Relaxed structures from a DFT study of gaseous CoCl(CO); name: carbonylchlorocobalt

They can include metastable forms and fragments. An ion may have rearranged or come apart. Learned potentials proposed many of the starting structures.

The neutral form of CoCl(CO) (1 C, 1 Cl, 1 Co and 1 O atoms, triplet), relaxed in ωB97X-D3(BJ):
4
pbc="F F F"
Co -0.433 -0.459 -0.181
Cl -1.853 -1.96 -0.758
C 0.769 0.814 0.314
O 1.518 1.606 0.625

The cation of CoCl(CO) (1 C, 1 Cl, 1 Co and 1 O atoms, charge +1, quartet), relaxed in ωB97X-D3(BJ):
4
pbc="F F F"
Co -0.481 -0.667 -0.08
Cl -1.903 -1.941 -0.831
C 0.843 0.885 0.346
O 1.54 1.723 0.564

The anion of CoCl(CO) (1 C, 1 Cl, 1 Co and 1 O atoms, charge -1, doublet), relaxed in ωB97X-D3(BJ):
4
pbc="F F F"
Co -0.385 -0.408 -0.181
Cl -1.813 -1.917 -0.855
C 0.716 0.757 0.338
O 1.482 1.568 0.699
